Relaxed structures from a DFT study of interstitial H in amorphous InGaZnO4 of low density (5.53 g/cm³)

They can include metastable forms and reference structures, such as a clean host or a free molecule. Learned potentials proposed many of the starting structures, and made any amorphous part.

A periodic cell (Ga24HIn24O96Zn24, charge +1), relaxed in HSE06:
169
Lattice="13.19 0 0 0 13.19 0 0 0 13.19" pbc="T T T"
O 1.667 3.715 0.014
Zn 8.427 7.627 0.115
In 8.008 4.74 0.171
O 5.671 0.897 0.355
In 11.393 4.721 0.41
Zn 12.929 7.708 0.374
O 11.429 11.79 0.412
Ga 3.167 7.213 0.465
O 9.685 8.97 0.544
Ga 5.842 9.373 0.517
O 0.372 0.804 0.589
O 9.964 1.27 0.74
O 4.423 3.789 0.666
Zn 9.471 12.601 0.667
O 4.686 8.023 1.078
O 7.44 3.014 1.275
Zn 11.788 1.213 1.51
O 7.655 6.415 1.48
O 0.754 11.217 1.612
O 9.77 4.688 1.734
Zn 1.431 4.475 1.782
O 2.414 6.262 1.816
O 3.403 12.613 1.797
O 12.757 4.716 2.033
Ga 12.177 11.338 2.048
Zn 1.535 13.051 1.985
O 8.815 11.544 2.095
In 6.481 1.29 2.201
O 13.175 7.85 2.24
O 6.762 9.184 2.193
In 9.211 2.712 2.454
Ga 4.241 3.84 2.478
In 9.102 9.561 2.496
In 6.001 7.083 2.612
O 11.259 2.46 3.003
O 11.647 12.839 3
O 2.56 3.617 3.092
O 5.249 5.226 3.122
Ga 1.433 7.123 3.115
O 11.218 10.177 3.103
O 6.111 12.646 3.174
O 8.235 1.134 3.32
O 5.389 2.64 3.387
In 9.167 5.918 3.385
O 9.832 7.854 3.358
Ga 4.315 12.351 3.359
Zn 11.748 8.3 3.482
O 0.928 0.834 3.558
Ga 12.005 4.079 3.571
Ga 6.09 9.913 3.809
In 8.117 12.376 3.848
Zn 12.291 1.124 4.141
O 8.387 3.943 4.142
O 4.448 10.667 4.054
Ga 6.565 4.412 4.218
O 2.248 8.327 4.245
O 7.224 6.308 4.319
O 10.94 5.277 4.419
O 3.705 0.475 4.468
O 0.98 5.9 4.497
O 5.452 8.3 4.52
O 7.727 10.354 4.479
Zn 11.107 11.605 4.52
Zn 1.668 4.094 4.729
Ga 2.007 0.908 4.961
O 13.032 3.317 4.975
Zn 3.639 9.223 5.173
In 4.761 2.056 5.341
O 12.489 8.036 5.313
O 9.43 12.054 5.508
Zn 12.082 6.148 5.69
Ga 6.531 7.349 5.723
Zn 1.264 7.504 5.653
O 5.863 3.729 5.778
O 2.52 2.559 5.883
O 12.214 11.061 5.943
O 11.679 1.096 5.955
Zn 9.009 3.739 6.156
O 1.691 12.933 6.341
O 7.942 8.235 6.509
Ga 12.24 2.759 6.574
In 8.369 10.351 6.585
O 8.131 5.336 6.93
O 5.413 6.602 6.933
In 11.922 9.208 6.863
In 10.034 0.3 6.963
O 4.9 0.829 6.986
O 8.723 1.944 6.993
O 3.422 9.569 7.124
O 10.807 3.724 7.165
O 10.71 6.749 7.192
Zn 6.251 4.885 7.298
O 13.046 5.344 7.391
O 6.615 11.078 7.386
In 0.05 12.105 7.352
Ga 8.889 6.925 7.452
O 1.326 7.597 7.507
Ga 1.993 2.856 7.68
O 10.085 9.65 7.673
In 3.212 13.014 7.743
O 0.253 2.321 7.948
Ga 11.34 5.233 8.073
O 2.402 4.526 8.177
Ga 2.006 9.141 8.2
O 0.257 10.055 8.171
Zn 5.055 10.216 8.222
Zn 6.922 12.691 8.281
Ga 1.304 5.996 8.431
O 8.907 12.451 8.388
O 11.651 13.029 8.447
Zn 5.169 2.01 8.51
Zn 4.887 7.325 8.641
O 3.095 1.785 8.786
O 5.471 3.878 8.824
In 8.28 2.18 8.986
O 3.959 11.635 9.031
O 1.338 12.724 9.019
O 8.871 7.477 9.244
O 6.591 1.036 9.297
O 3.163 6.703 9.399
O 5.757 8.864 9.371
Ga 9.95 9.039 9.43
Zn 3.836 4.837 9.503
H 7.593 9.951 9.47
In 13.044 0.955 9.592
O 8.232 4.137 9.566
O 11.192 5.235 9.885
O 11.627 8.153 9.905
O 5.907 6.194 10.024
O 1.894 9.118 10.077
In 10.087 12.512 10.126
Ga 6.576 4.537 10.239
O 0.741 6.4 10.224
O 8.266 9.89 10.168
In 12.974 9.771 10.316
O 9.407 1.306 10.413
O 10.921 10.536 10.375
In 7.147 7.763 10.535
In 2.604 11.724 10.584
Ga 2.904 1.845 10.657
Zn 9.42 5.204 10.681
Ga 12.155 6.566 10.705
Ga 2.249 7.354 10.908
O 1.08 1.956 10.976
O 3.66 3.482 10.989
O 11.742 0.484 11.187
O 0.653 11.421 11.418
O 3.443 0.319 11.453
O 8.352 6.377 11.825
O 6.61 3.986 11.947
In 10.351 2.058 12.024
Zn 7.532 10.734 11.974
O 9.142 11.775 12.074
O 3.261 6.134 12.155
O 9.759 4.05 12.292
O 7.026 8.778 12.418
O 3.192 10.921 12.435
O 12.04 6.364 12.528
O 12.618 9.314 12.481
In 10.667 10.204 12.476
Zn 12.79 12.685 12.469
Ga 3.27 4.333 12.555
Ga 0.599 2.342 12.712
O 1.861 8.172 12.731
O 12.079 2.881 12.919
Zn 5.84 2.654 12.96
In 1.374 10.222 13.102
O 5.946 11.082 13.089
In 4.401 12.516 13.135

A periodic cell (Ga24HIn24O96Zn24, charge +1), relaxed in r2SCAN:
169
Lattice="13.19 0 0 0 13.19 0 0 0 13.19" pbc="T T T"
O 1.671 3.711 0.004
Zn 8.401 7.604 0.107
In 8.025 4.735 0.151
O 5.719 0.855 0.314
In 11.394 4.715 0.389
Zn 12.893 7.733 0.371
O 11.364 11.757 0.365
Ga 3.075 7.204 0.513
O 9.352 9.147 0.501
O 0.375 0.78 0.578
Ga 5.691 9.381 0.562
Zn 9.473 12.643 0.65
O 9.964 1.312 0.716
O 4.433 3.757 0.672
O 7.421 2.996 1.241
O 4.502 8.097 1.23
Zn 11.799 1.254 1.474
O 7.593 6.416 1.482
O 0.719 11.222 1.63
O 9.749 4.699 1.699
Zn 1.401 4.415 1.788
O 2.353 6.203 1.837
O 3.401 12.605 1.771
O 12.742 4.729 2.039
Ga 12.117 11.334 2.002
Zn 1.525 13.04 1.974
O 8.779 11.616 2.066
In 6.468 1.285 2.198
O 13.152 7.863 2.238
O 6.679 9.219 2.18
In 9.201 2.707 2.425
Ga 4.223 3.84 2.484
In 9.027 9.614 2.534
In 5.95 7.115 2.658
O 11.249 2.453 2.994
O 11.612 12.836 2.975
O 2.542 3.583 3.103
Ga 1.39 7.107 3.124
O 11.17 10.177 3.079
O 6.095 12.615 3.139
O 5.197 5.243 3.151
O 9.822 7.859 3.293
O 8.199 1.178 3.37
O 5.395 2.657 3.392
In 9.144 5.931 3.368
Ga 4.291 12.365 3.356
O 0.916 0.837 3.536
Zn 11.721 8.319 3.485
Ga 11.984 4.07 3.569
Ga 6.073 9.967 3.834
In 8.119 12.403 3.859
Zn 12.275 1.097 4.118
O 8.374 3.968 4.106
O 4.411 10.688 4.069
Ga 6.547 4.432 4.222
O 2.271 8.314 4.213
O 7.199 6.337 4.329
O 10.923 5.272 4.432
O 7.755 10.349 4.439
O 3.697 0.5 4.458
O 0.949 5.909 4.538
Zn 11.119 11.582 4.516
O 5.444 8.346 4.561
Zn 1.665 4.104 4.737
Ga 1.99 0.928 4.95
O 13.037 3.326 4.964
Zn 3.631 9.232 5.183
O 12.514 8.06 5.284
In 4.771 2.07 5.355
O 9.445 12.064 5.494
Zn 12.2 6.128 5.607
Ga 6.546 7.396 5.746
Zn 1.28 7.589 5.655
O 5.88 3.75 5.802
O 11.678 1.113 5.931
O 2.525 2.573 5.881
O 12.152 10.985 5.968
Zn 9.053 3.77 6.079
O 1.672 12.938 6.323
O 7.978 8.291 6.487
Ga 12.245 2.771 6.566
In 8.386 10.432 6.676
In 10.021 0.325 6.939
O 8.708 1.976 6.911
O 8.197 5.37 6.867
In 11.857 9.102 6.927
O 4.927 0.829 7.002
O 5.458 6.619 6.97
O 10.809 3.755 7.145
O 10.798 6.836 7.137
O 3.413 9.621 7.111
O 6.531 11.189 7.206
Zn 6.329 4.911 7.305
In 0.035 12.055 7.333
O 13.085 5.333 7.363
Ga 8.953 6.969 7.383
O 1.35 7.604 7.508
Ga 2.002 2.863 7.681
In 3.209 13 7.734
O 10.052 9.657 7.786
O 0.262 2.326 7.938
Ga 11.368 5.279 8.027
O 2.431 4.532 8.177
Ga 2.011 9.165 8.201
O 0.252 10.027 8.178
Zn 5.103 10.259 8.17
Zn 6.859 12.763 8.176
O 8.858 12.379 8.312
Ga 1.326 5.997 8.421
O 11.645 13.046 8.411
Zn 5.17 2.049 8.512
Zn 4.897 7.349 8.665
O 3.108 1.784 8.784
O 5.493 3.923 8.823
In 8.277 2.286 8.909
O 4.016 11.653 9.038
O 1.344 12.679 9.01
O 8.943 7.408 9.185
O 6.624 1.083 9.266
O 5.783 8.914 9.31
O 3.186 6.707 9.412
O 8.23 4.232 9.533
Zn 3.853 4.844 9.505
In 13.065 0.949 9.573
Ga 9.95 9.022 9.554
O 11.221 5.252 9.845
O 11.65 8.168 9.918
In 10.116 12.563 10.039
O 5.923 6.272 10.084
O 1.941 9.155 10.091
O 9.555 1.416 10.213
Ga 6.585 4.606 10.25
O 0.764 6.41 10.22
In 12.983 9.804 10.338
O 11 10.634 10.332
In 7.248 7.857 10.396
Zn 9.45 5.266 10.644
In 2.639 11.658 10.583
Ga 2.933 1.831 10.66
Ga 12.174 6.572 10.699
Ga 2.266 7.367 10.914
O 8.605 9.461 10.876
O 1.106 1.959 10.958
O 3.68 3.483 10.988
O 11.772 0.495 11.183
O 3.453 0.288 11.451
O 0.7 11.425 11.462
O 8.377 6.378 11.833
O 6.589 4 11.942
Zn 7.624 10.859 11.905
In 10.367 2.057 11.964
O 9.142 11.997 11.976
O 9.776 4.052 12.237
O 3.301 6.152 12.189
In 10.515 10.192 12.371
O 12.035 6.374 12.521
H 5.923 7.356 12.532
O 6.426 8.184 12.484
O 12.535 9.335 12.499
O 3.248 10.851 12.476
Zn 12.755 12.652 12.47
Ga 3.286 4.332 12.561
Ga 0.616 2.318 12.696
O 1.796 8.153 12.728
Zn 5.858 2.635 12.945
O 12.095 2.86 12.936
O 6.034 10.964 12.939
In 1.363 10.217 13.137
In 4.435 12.488 13.111

A periodic cell (Ga24HIn24O96Zn24, charge +1), relaxed in HSE06:
169
Lattice="13.19 0 0 0 13.19 0 0 0 13.19" pbc="T T T"
O 1.673 3.703 0.014
Zn 8.422 7.596 0.087
In 8.021 4.729 0.151
O 5.725 0.85 0.323
In 11.389 4.714 0.394
Zn 12.876 7.743 0.373
O 11.372 11.745 0.364
Ga 3.082 7.215 0.511
O 9.389 9.133 0.489
O 0.366 0.789 0.578
Ga 5.716 9.373 0.555
Zn 9.479 12.63 0.647
O 9.973 1.302 0.717
O 4.423 3.75 0.671
O 7.429 2.998 1.247
O 4.532 8.082 1.21
Zn 11.792 1.234 1.49
O 7.603 6.412 1.467
O 0.722 11.219 1.603
O 9.75 4.696 1.704
Zn 1.405 4.447 1.782
O 2.341 6.241 1.838
O 3.413 12.607 1.771
O 12.736 4.715 2.031
Ga 12.128 11.331 1.999
Zn 1.529 13.038 1.973
O 8.791 11.604 2.077
In 6.473 1.29 2.198
O 13.136 7.865 2.242
O 6.694 9.211 2.17
In 9.2 2.712 2.43
Ga 4.229 3.834 2.482
In 9.046 9.611 2.509
In 5.968 7.1 2.638
O 11.244 2.46 2.993
O 11.639 12.836 2.972
O 2.547 3.621 3.102
O 5.228 5.229 3.124
Ga 1.379 7.13 3.13
O 11.177 10.187 3.083
O 6.102 12.635 3.148
O 8.212 1.162 3.339
O 9.809 7.862 3.278
O 5.377 2.634 3.383
In 9.147 5.93 3.358
Ga 4.303 12.366 3.354
Zn 11.712 8.323 3.491
O 0.927 0.823 3.553
Ga 11.979 4.079 3.565
Ga 6.076 9.941 3.819
In 8.113 12.398 3.85
Zn 12.285 1.116 4.119
O 8.374 3.964 4.108
O 4.428 10.684 4.052
Ga 6.556 4.434 4.22
O 2.238 8.331 4.234
O 7.205 6.33 4.314
O 10.921 5.29 4.406
O 7.741 10.354 4.438
O 3.699 0.486 4.465
O 0.93 5.922 4.527
O 5.444 8.327 4.534
Zn 11.114 11.6 4.51
Zn 1.649 4.112 4.73
Ga 1.999 0.911 4.963
O 13.022 3.33 4.963
Zn 3.618 9.246 5.172
In 4.753 2.073 5.342
O 12.481 8.076 5.312
O 9.428 12.06 5.494
Zn 12.138 6.149 5.635
Ga 6.535 7.381 5.729
Zn 1.249 7.564 5.663
O 5.857 3.749 5.778
O 11.665 1.118 5.927
O 2.514 2.566 5.879
O 12.159 11.04 5.975
Zn 9.036 3.759 6.108
O 1.685 12.936 6.345
O 7.973 8.269 6.46
Ga 12.238 2.767 6.565
In 8.371 10.391 6.632
In 10.031 0.312 6.939
O 8.73 1.964 6.949
O 8.162 5.357 6.873
In 11.855 9.176 6.907
O 4.896 0.857 6.992
O 5.446 6.627 6.959
O 10.816 3.757 7.145
O 10.765 6.796 7.142
O 3.409 9.628 7.112
Zn 6.287 4.907 7.293
O 6.572 11.17 7.255
O 13.072 5.356 7.379
Ga 8.933 6.95 7.376
In 0.052 12.071 7.351
O 1.388 7.594 7.512
Ga 1.999 2.861 7.678
In 3.215 13.017 7.746
O 10.043 9.659 7.763
O 0.259 2.33 7.935
Ga 11.362 5.269 8.044
O 2.41 4.528 8.181
Ga 2.012 9.163 8.198
O 0.251 10.033 8.169
Zn 5.097 10.262 8.188
Zn 6.922 12.738 8.22
Ga 1.316 5.999 8.431
O 8.903 12.42 8.35
O 11.669 13.062 8.411
Zn 5.181 2.044 8.512
Zn 4.897 7.338 8.675
O 3.102 1.791 8.791
O 5.486 3.921 8.832
In 8.295 2.251 8.938
O 3.991 11.658 9.039
O 1.345 12.701 9.02
O 8.923 7.435 9.159
O 6.63 1.077 9.267
O 5.772 8.907 9.322
O 3.188 6.693 9.434
O 8.229 4.193 9.544
Zn 3.834 4.824 9.506
Ga 9.946 9.022 9.538
In 13.072 0.965 9.574
O 11.214 5.259 9.858
O 11.637 8.174 9.936
O 5.955 6.268 10.068
O 1.917 9.139 10.081
In 10.149 12.575 10.056
Ga 6.59 4.598 10.249
O 0.754 6.414 10.226
O 9.552 1.407 10.262
In 12.982 9.796 10.332
O 11.005 10.635 10.327
In 7.251 7.86 10.38
In 2.636 11.695 10.59
Ga 2.925 1.836 10.663
Zn 9.448 5.221 10.662
Ga 12.166 6.577 10.709
Ga 2.258 7.366 10.914
O 8.606 9.458 10.862
O 1.105 1.956 10.968
O 3.67 3.482 10.999
O 11.788 0.503 11.178
O 0.701 11.417 11.447
O 3.464 0.302 11.453
O 8.384 6.362 11.828
O 6.595 3.997 11.942
Zn 7.623 10.859 11.882
In 10.376 2.057 11.986
O 9.153 11.979 11.977
O 3.283 6.149 12.202
O 9.771 4.038 12.264
In 10.527 10.194 12.359
O 12.025 6.371 12.529
H 5.957 7.357 12.533
O 6.451 8.184 12.477
O 12.544 9.338 12.489
O 3.236 10.887 12.466
Zn 12.76 12.65 12.467
Ga 3.278 4.332 12.567
Ga 0.608 2.325 12.701
O 1.818 8.174 12.724
O 12.095 2.881 12.912
O 6.028 10.957 12.929
Zn 5.855 2.638 12.954
In 1.369 10.222 13.113
In 4.439 12.495 13.113

A periodic cell (Ga24HIn24O96Zn24, charge +1), relaxed in r2SCAN:
169
Lattice="13.19 0 0 0 13.19 0 0 0 13.19" pbc="T T T"
O 1.672 3.653 0.033
O 5.918 11.121 0.03
In 8.01 4.743 0.187
Zn 8.451 7.643 0.192
O 11.322 11.674 0.322
O 5.576 0.94 0.378
In 11.404 4.707 0.396
Zn 12.816 7.744 0.373
Ga 3.108 7.191 0.482
O 0.343 0.733 0.574
Ga 5.719 9.417 0.638
Zn 9.455 12.565 0.615
O 9.942 1.24 0.717
O 4.445 3.842 0.672
O 9.737 8.924 0.668
O 4.58 8.04 1.159
O 7.418 3.002 1.257
Zn 11.775 1.195 1.478
O 7.634 6.407 1.518
O 0.668 11.17 1.601
O 9.768 4.685 1.715
Zn 1.402 4.424 1.788
O 2.36 6.215 1.823
O 3.331 12.567 1.822
O 12.742 4.722 2.049
Ga 12.065 11.275 1.969
O 8.753 11.534 2.038
Zn 1.46 12.981 1.998
In 6.45 1.295 2.207
O 13.118 7.838 2.232
O 6.696 9.178 2.269
In 9.201 2.688 2.411
Ga 4.213 3.854 2.482
In 5.952 7.093 2.638
In 9.052 9.554 2.565
O 11.601 12.808 2.93
O 11.245 2.427 2.989
O 2.535 3.574 3.099
Ga 1.385 7.112 3.103
O 11.167 10.157 3.123
O 5.172 5.252 3.175
O 6.078 12.645 3.173
O 8.207 1.155 3.345
O 5.398 2.684 3.404
In 9.137 5.907 3.379
Ga 4.28 12.357 3.372
O 9.799 7.842 3.466
Zn 11.707 8.287 3.496
O 0.893 0.812 3.552
Ga 11.976 4.044 3.568
In 8.114 12.382 3.818
Ga 6.062 9.945 3.881
Zn 12.252 1.061 4.109
O 8.363 3.936 4.094
O 4.411 10.691 4.109
Ga 6.53 4.406 4.22
O 2.25 8.33 4.198
O 7.179 6.305 4.337
O 3.69 0.514 4.457
O 10.915 5.231 4.456
O 0.957 5.907 4.527
O 7.736 10.372 4.474
Zn 11.125 11.587 4.509
O 5.393 8.325 4.572
Zn 1.664 4.099 4.731
Ga 1.985 0.932 4.951
O 13.038 3.32 4.966
Zn 3.614 9.224 5.197
O 12.516 8.031 5.293
In 4.766 2.063 5.359
O 9.453 12.075 5.471
Zn 12.212 6.099 5.604
Zn 1.292 7.572 5.643
Ga 6.495 7.378 5.723
O 5.873 3.737 5.814
O 11.687 1.087 5.926
O 2.519 2.579 5.885
Zn 9.06 3.688 6.033
O 12.188 11.018 5.95
O 1.695 12.938 6.327
O 7.982 8.278 6.36
Ga 12.254 2.743 6.563
In 8.386 10.447 6.623
O 8.212 5.283 6.815
In 10.029 0.303 6.944
O 8.702 1.938 6.918
In 11.914 9.142 6.895
O 4.931 0.831 7.012
O 5.506 6.615 7.029
O 10.779 6.793 7.149
Ga 8.964 6.902 7.142
O 3.47 9.56 7.14
O 10.802 3.696 7.159
O 6.539 11.171 7.228
Zn 6.342 4.888 7.305
In 0.048 12.087 7.332
O 13.058 5.314 7.364
O 1.342 7.594 7.497
Ga 2 2.866 7.686
O 10.072 9.657 7.707
In 3.227 12.997 7.742
O 0.264 2.315 7.941
Ga 11.338 5.229 8.023
O 0.296 10.042 8.144
O 2.414 4.539 8.199
Ga 2.042 9.138 8.201
Zn 5.141 10.229 8.227
Zn 6.864 12.759 8.179
O 8.861 12.358 8.313
Ga 1.294 5.992 8.408
O 11.642 13.055 8.414
Zn 5.165 2.067 8.52
H 7.838 8.203 8.549
Zn 4.985 7.354 8.74
O 3.111 1.792 8.784
O 5.482 3.949 8.84
In 8.278 2.284 8.912
O 8.568 7.626 8.882
O 4.006 11.616 9.036
O 1.351 12.7 9.011
O 6.62 1.091 9.253
O 6.036 8.888 9.269
O 3.222 6.749 9.416
O 8.225 4.248 9.51
Zn 3.835 4.871 9.525
Ga 10.019 9.104 9.483
In 13.05 0.941 9.589
O 11.156 5.293 9.838
O 11.646 8.157 9.794
O 1.936 9.144 10.081
In 10.074 12.545 10.065
O 5.927 6.287 10.184
O 0.749 6.415 10.198
O 9.49 1.385 10.264
Ga 6.579 4.611 10.26
In 13.002 9.809 10.295
O 11.052 10.675 10.279
In 2.624 11.684 10.583
Ga 2.91 1.842 10.658
Zn 9.443 5.144 10.724
Ga 12.157 6.597 10.676
In 7.21 7.836 10.738
Ga 2.256 7.363 10.913
O 8.893 9.254 10.921
O 1.081 1.969 10.961
O 3.676 3.484 10.99
O 11.737 0.481 11.191
O 3.43 0.305 11.448
O 0.676 11.431 11.437
O 6.659 3.953 11.927
O 8.416 6.374 11.871
In 10.355 2.022 11.993
O 9.04 11.842 11.984
O 3.236 6.12 12.163
Zn 7.533 10.705 12.17
O 9.763 4.009 12.288
In 10.48 10.073 12.316
O 12.549 9.28 12.403
O 12.024 6.358 12.494
O 3.204 10.873 12.453
Zn 12.71 12.604 12.466
Ga 3.256 4.319 12.564
O 6.935 8.788 12.603
Ga 0.599 2.278 12.715
O 1.825 8.154 12.719
Zn 5.829 2.668 12.947
O 12.082 2.841 12.951
In 1.344 10.196 13.099
In 4.347 12.524 13.162

A periodic cell (Ga24HIn24O96Zn24, charge +1), relaxed in HSE06:
169
Lattice="13.19 0 0 0 13.19 0 0 0 13.19" pbc="T T T"
O 1.667 3.651 0.038
O 5.904 11.102 0.015
In 8.006 4.739 0.186
Zn 8.466 7.64 0.172
O 11.33 11.662 0.321
O 5.616 0.92 0.372
In 11.396 4.702 0.398
Zn 12.758 7.757 0.389
Ga 3.116 7.199 0.481
O 0.333 0.744 0.571
Ga 5.739 9.399 0.625
Zn 9.464 12.551 0.612
O 9.949 1.232 0.712
O 4.426 3.804 0.672
O 9.748 8.93 0.651
O 4.607 8.022 1.145
O 7.427 3.006 1.264
Zn 11.766 1.181 1.489
O 7.646 6.403 1.506
O 0.675 11.171 1.574
O 9.769 4.681 1.721
Zn 1.404 4.458 1.78
O 2.343 6.256 1.824
O 3.347 12.59 1.819
O 12.733 4.712 2.037
Ga 12.079 11.275 1.965
Zn 1.466 12.985 1.993
O 8.764 11.529 2.053
In 6.457 1.299 2.205
O 13.099 7.846 2.241
O 6.71 9.166 2.255
In 9.2 2.693 2.419
Ga 4.217 3.842 2.481
In 9.071 9.555 2.54
In 5.971 7.08 2.619
O 11.629 12.81 2.928
O 11.24 2.437 2.984
O 2.538 3.614 3.098
O 5.205 5.235 3.136
Ga 1.371 7.138 3.11
O 11.174 10.169 3.124
O 6.083 12.664 3.18
O 8.219 1.139 3.315
O 5.383 2.661 3.396
In 9.135 5.907 3.367
O 9.785 7.845 3.438
Ga 4.29 12.361 3.367
Zn 11.695 8.295 3.511
O 0.906 0.8 3.569
Ga 11.969 4.058 3.561
In 8.104 12.378 3.815
Ga 6.062 9.923 3.859
Zn 12.265 1.087 4.105
O 8.361 3.934 4.098
O 4.422 10.685 4.078
Ga 6.537 4.407 4.213
O 2.214 8.346 4.223
O 7.18 6.3 4.323
O 10.909 5.252 4.43
O 3.692 0.498 4.468
O 0.932 5.919 4.514
O 5.392 8.311 4.546
O 7.716 10.377 4.471
Zn 11.12 11.61 4.5
Zn 1.644 4.106 4.724
Ga 1.993 0.915 4.965
O 13.018 3.326 4.964
Zn 3.605 9.236 5.183
In 4.747 2.065 5.347
O 12.481 8.047 5.328
O 9.436 12.066 5.473
Zn 12.144 6.12 5.639
Ga 6.483 7.367 5.707
Zn 1.258 7.544 5.653
O 5.841 3.74 5.786
O 11.668 1.095 5.916
O 2.506 2.575 5.884
O 12.192 11.082 5.956
Zn 9.037 3.677 6.065
O 7.972 8.256 6.347
O 1.709 12.938 6.351
Ga 12.245 2.739 6.56
In 8.374 10.408 6.587
O 8.165 5.267 6.827
In 10.039 0.288 6.943
In 11.916 9.227 6.873
O 4.901 0.86 7.004
O 8.72 1.922 6.954
O 5.487 6.627 7.014
Ga 8.931 6.875 7.15
O 3.47 9.572 7.137
O 10.805 3.693 7.161
O 10.734 6.739 7.157
Zn 6.284 4.885 7.29
O 6.583 11.155 7.274
O 13.041 5.336 7.382
In 0.069 12.104 7.352
O 1.387 7.58 7.502
Ga 1.996 2.865 7.684
O 10.069 9.652 7.69
In 3.234 13.013 7.757
O 0.259 2.32 7.937
Ga 11.331 5.213 8.046
O 0.3 10.049 8.131
O 2.394 4.537 8.204
Ga 2.048 9.136 8.195
Zn 5.14 10.233 8.241
Zn 6.929 12.733 8.229
O 8.909 12.388 8.349
Ga 1.282 5.992 8.418
O 11.667 13.073 8.41
Zn 5.175 2.06 8.522
H 7.83 8.219 8.545
O 3.104 1.799 8.791
Zn 4.997 7.347 8.751
In 8.294 2.25 8.941
O 5.477 3.946 8.851
O 8.559 7.643 8.868
O 3.986 11.622 9.039
O 1.354 12.721 9.025
O 6.626 1.084 9.256
O 6.033 8.888 9.287
O 3.239 6.74 9.444
O 8.23 4.204 9.533
Zn 3.818 4.855 9.529
Ga 10.035 9.1 9.471
In 13.057 0.957 9.59
O 11.654 8.156 9.805
O 11.16 5.293 9.857
O 1.918 9.132 10.066
In 10.11 12.551 10.079
O 5.972 6.284 10.167
O 0.75 6.414 10.207
O 9.488 1.37 10.306
Ga 6.588 4.601 10.26
In 13.009 9.8 10.29
O 11.067 10.673 10.269
In 2.625 11.716 10.592
Ga 2.904 1.846 10.661
Zn 9.445 5.12 10.735
Ga 12.16 6.595 10.687
In 7.228 7.834 10.729
Ga 2.26 7.363 10.914
O 8.921 9.237 10.912
O 1.081 1.964 10.97
O 3.663 3.481 10.999
O 11.752 0.486 11.184
O 0.679 11.418 11.425
O 3.443 0.319 11.452
O 6.648 3.967 11.937
O 8.42 6.365 11.868
In 10.36 2.022 12.009
O 9.053 11.82 11.982
O 3.227 6.11 12.182
Zn 7.526 10.71 12.158
O 9.754 3.997 12.309
In 10.487 10.073 12.299
O 12.556 9.28 12.398
O 3.192 10.911 12.449
O 12.007 6.354 12.503
Zn 12.716 12.6 12.461
Ga 3.248 4.313 12.57
O 6.95 8.789 12.584
Ga 0.59 2.287 12.717
O 1.871 8.18 12.702
O 12.08 2.862 12.918
Zn 5.832 2.664 12.954
In 1.352 10.195 13.079
In 4.359 12.529 13.165
